Relaxed point defects in Ca5BiPd2 (I4/mcm)

Each is one defect in a periodic cell, named by the atoms that it adds and removes. Nearby atoms may have rearranged, and its site needn't be the most stable one. Unless it was free, the lattice is the bulk crystal's, which may come from another functional.

One interstitial H atom (Bi2Ca10HPd4), relaxed in LDA with the lattice free:
17
Lattice="-7.7114 0 0 0 -7.7114 0 11.5671 11.5672 7.025" pbc="T T T"
Ca -0.075 -7.687 0.013
Pd -6.802 -4.816 0.042
Ca -3.931 -3.831 0.013
Pd -1.06 -2.846 0.042
Ca 1.195 -2.561 1.895
Ca -1.345 2.61 1.895
Ca -2.707 -1.199 1.95
Ca 2.557 1.248 1.95
Bi -0.075 0.025 3.525
H 3.781 0.025 3.525
Bi 3.781 3.88 3.525
Ca 5.004 1.248 5.1
Ca 2.557 6.513 5.1
Ca 1.195 2.61 5.155
Ca 6.366 5.151 5.155
Pd 8.621 4.865 7.009
Pd 6.652 10.607 7.009
